Relaxed structures: Pmmn TaNi3(001) on Fm-3m LuS(100)

4 cells of TaNi3(001) on 6 of LuS(100), with [100] along [01-3]; the film is strained by +4.8% and −3.6% in the plane and −0.1% along its normal. The learned potential PET-MAD placed the film on the substrate, for up to three pairs of terminations. DFT then relaxed up to 6 Å on each side of the interface, with the rest of the substrate held and the rest of the film rigid, and the same atoms of each slab alone.

The interface (30 Lu, 72 Ni, 30 S and 24 Ta atoms), relaxed in r2SCAN+rVV10:
156
Lattice="3.7756 7.5511 0 -7.5511 7.5511 0 0 0 38.4" pbc="T T F"
S -1.885 1.886 6.517
S -5.661 5.662 6.517
S -1.885 5.662 6.517
S 1.89 5.662 6.517
S -5.661 9.438 6.517
S -1.885 9.438 6.517
Lu -3.773 3.772 6.838
Lu 0.002 3.772 6.838
Lu -7.549 7.548 6.838
Lu -3.773 7.548 6.838
Lu 0.002 7.548 6.838
Lu -3.773 11.324 6.838
Lu -1.887 1.888 9.34
Lu -5.663 5.663 9.34
Lu -1.887 5.663 9.34
Lu 1.888 5.663 9.34
Lu -5.663 9.439 9.34
Lu -1.887 9.439 9.34
S 0 0.001 9.401
S -3.776 3.776 9.401
S 0 3.777 9.401
S -3.776 7.552 9.401
S 0 7.552 9.401
S -3.776 11.328 9.401
Lu 0 0 12.036
S -1.888 1.888 12.036
Lu -3.776 3.776 12.036
Lu 0 3.776 12.036
S -5.663 5.663 12.036
S -1.888 5.663 12.036
S 1.888 5.663 12.036
Lu -3.776 7.551 12.036
Lu 0 7.551 12.036
S -5.663 9.439 12.036
S -1.888 9.439 12.036
Lu -3.776 11.327 12.036
Lu -1.889 5.661 14.682
Lu 1.877 5.673 14.693
Lu -5.665 9.442 14.683
Lu 1.896 9.429 14.693
S -0.002 3.776 14.768
Lu -5.662 5.67 14.755
S -7.546 7.547 14.783
S -3.777 7.552 14.765
S -0.008 7.555 14.783
Lu -1.891 9.432 14.756
S -3.773 11.332 14.757
S -0.005 11.321 14.756
S -1.937 5.661 17.263
S 1.87 5.694 17.298
S -5.62 9.443 17.267
S 1.904 9.405 17.298
S -1.924 9.482 17.413
S -1.853 13.169 17.409
Lu -0.003 3.776 17.641
Lu -0.061 7.517 17.794
Lu -7.492 7.58 17.79
Lu -3.778 7.551 18.086
Lu 0.097 11.221 18.119
Lu -3.874 11.43 18.123
Ni -5.951 6.044 19.834
Ni -1.572 9.042 19.84
Ni 1.223 3.268 19.982
Ni -1.192 4.263 19.988
Ni -3.547 5.254 20.125
Ni 3.02 7.009 20.089
Ni 0.784 8.076 20.088
Ni -3.972 9.832 20.126
Ni -1.412 6.65 20.586
Ni -6.108 8.433 20.586
Ni 0.498 10.416 20.713
Ni -4.244 12.221 20.715
Ta -0.909 1.9 20.777
Ta 0.938 5.632 20.772
Ta -1.873 11.321 20.904
Ta -3.759 7.542 21.01
Ta -0.486 8.486 22.128
Ta -3.26 14.151 22.129
Ta -2.323 4.724 22.203
Ta -5.199 10.361 22.2
Ni 0.015 3.767 22.348
Ni -4.718 5.639 22.389
Ni 1.902 7.541 22.353
Ni -2.804 9.447 22.388
Ni 0.239 1.412 23.014
Ni -2.104 2.34 23.018
Ni 2.133 5.193 23.018
Ni -0.209 6.122 23.013
Ni -2.555 7.079 23.088
Ni -4.967 8.006 23.088
Ni -0.682 10.849 23.057
Ni -3.064 11.787 23.057
Ni 3.089 7.062 24.445
Ni 0.715 8.022 24.445
Ni 1.192 3.29 24.457
Ni -1.163 4.244 24.457
Ni -3.521 5.173 24.472
Ni -5.898 6.128 24.468
Ni -1.625 8.957 24.468
Ni -4.001 9.912 24.471
Ni -1.402 6.598 25.201
Ni -6.121 8.486 25.201
Ni 0.486 10.373 25.201
Ni -4.233 12.261 25.201
Ta -0.929 1.879 25.322
Ta 0.959 5.655 25.322
Ta -3.761 7.543 25.322
Ta -1.873 11.318 25.322
Ta -2.345 4.71 26.673
Ta -0.458 8.486 26.673
Ta -5.177 10.374 26.673
Ta -3.289 14.149 26.673
Ni 0.013 3.768 26.793
Ni -4.706 5.655 26.793
Ni 1.901 7.543 26.793
Ni -2.818 9.431 26.793
Ni 0.246 1.415 27.528
Ni -2.106 2.345 27.528
Ni 2.134 5.191 27.528
Ni -0.218 6.121 27.528
Ni -2.585 7.079 27.528
Ni -4.938 8.009 27.528
Ni -0.698 10.854 27.528
Ni -3.05 11.784 27.528
Ni 1.204 3.288 28.94
Ni -1.172 4.247 28.941
Ni -3.515 5.175 28.94
Ni -5.892 6.135 28.941
Ni 3.092 7.063 28.94
Ni 0.716 8.023 28.941
Ni -1.627 8.951 28.94
Ni -4.004 9.911 28.941
Ni -1.402 6.598 29.646
Ni -6.122 8.486 29.646
Ni 0.486 10.374 29.646
Ni -4.234 12.261 29.646
Ta -0.93 1.879 29.808
Ta 0.958 5.655 29.808
Ta -3.761 7.543 29.808
Ta -1.874 11.318 29.808
Ta -2.346 4.709 31.127
Ta -0.458 8.484 31.127
Ta -5.177 10.372 31.127
Ta -3.29 14.148 31.127
Ni 0.014 3.766 31.271
Ni -4.705 5.653 31.271
Ni 1.902 7.541 31.271
Ni -2.817 9.429 31.271
Ni 0.232 1.41 31.936
Ni -2.092 2.343 31.937
Ni 2.12 5.186 31.936
Ni -0.205 6.119 31.937
Ni -2.599 7.073 31.936
Ni -4.924 8.007 31.937
Ni -0.712 10.849 31.936
Ni -3.036 11.782 31.937

The strained slab of Pmmn TaNi3(001) alone (72 Ni and 24 Ta atoms), relaxed in r2SCAN+rVV10:
96
Lattice="3.7756 7.5511 0 -7.5511 7.5511 0 0 0 25.6" pbc="T T F"
Ni 1.193 3.295 6.832
Ni -1.171 4.24 6.832
Ni -3.527 5.183 6.832
Ni -5.89 6.128 6.832
Ni 3.081 7.071 6.832
Ni 0.717 8.016 6.832
Ni -1.639 8.959 6.832
Ni -4.002 9.904 6.832
Ni -1.405 6.6 7.473
Ni -6.124 8.487 7.473
Ni 0.483 10.375 7.473
Ni -4.237 12.263 7.473
Ta -0.933 1.88 7.693
Ta 0.955 5.655 7.693
Ta -3.765 7.543 7.693
Ta -1.877 11.319 7.693
Ta -2.348 4.712 8.948
Ta -0.461 8.487 8.948
Ta -5.18 10.375 8.948
Ta -3.292 14.151 8.948
Ni 0.011 3.768 9.156
Ni -4.708 5.655 9.156
Ni 1.899 7.543 9.155
Ni -2.82 9.431 9.156
Ni 0.246 1.406 9.856
Ni -2.111 2.354 9.856
Ni 2.134 5.182 9.856
Ni -0.224 6.129 9.856
Ni -2.586 7.069 9.856
Ni -4.943 8.017 9.856
Ni -0.698 10.845 9.856
Ni -3.055 11.793 9.856
Ni 1.196 3.287 11.26
Ni -1.174 4.248 11.26
Ni -3.523 5.175 11.26
Ni -5.893 6.136 11.26
Ni 3.084 7.062 11.26
Ni 0.714 8.024 11.26
Ni -1.635 8.95 11.26
Ni -4.005 9.912 11.26
Ni -1.405 6.599 12.004
Ni -6.124 8.486 12.004
Ni 0.483 10.374 12.004
Ni -4.237 12.262 12.004
Ta -0.932 1.88 12.125
Ta 0.956 5.656 12.125
Ta -3.764 7.543 12.125
Ta -1.876 11.319 12.125
Ta -2.349 4.711 13.476
Ta -0.461 8.487 13.476
Ta -5.18 10.375 13.476
Ta -3.293 14.15 13.476
Ni 0.01 3.769 13.597
Ni -4.709 5.656 13.597
Ni 1.898 7.544 13.597
Ni -2.822 9.432 13.597
Ni 0.243 1.416 14.331
Ni -2.11 2.346 14.332
Ni 2.131 5.192 14.331
Ni -0.222 6.122 14.332
Ni -2.589 7.079 14.331
Ni -4.941 8.009 14.332
Ni -0.701 10.855 14.331
Ni -3.053 11.785 14.332
Ni 1.201 3.288 15.743
Ni -1.175 4.248 15.745
Ni -3.518 5.176 15.743
Ni -5.895 6.136 15.745
Ni 3.089 7.064 15.743
Ni 0.713 8.024 15.745
Ni -1.631 8.952 15.743
Ni -4.007 9.912 15.745
Ni -1.405 6.599 16.45
Ni -6.125 8.487 16.45
Ni 0.482 10.374 16.45
Ni -4.237 12.262 16.45
Ta -0.933 1.88 16.612
Ta 0.955 5.656 16.612
Ta -3.765 7.544 16.612
Ta -1.877 11.319 16.612
Ta -2.349 4.71 17.93
Ta -0.461 8.485 17.93
Ta -5.181 10.373 17.93
Ta -3.293 14.148 17.93
Ni 0.011 3.767 18.074
Ni -4.708 5.654 18.074
Ni 1.899 7.542 18.074
Ni -2.821 9.43 18.074
Ni 0.229 1.411 18.74
Ni -2.095 2.344 18.74
Ni 2.117 5.186 18.74
Ni -0.208 6.12 18.74
Ni -2.603 7.074 18.74
Ni -4.927 8.007 18.74
Ni -0.715 10.85 18.74
Ni -3.039 11.783 18.74
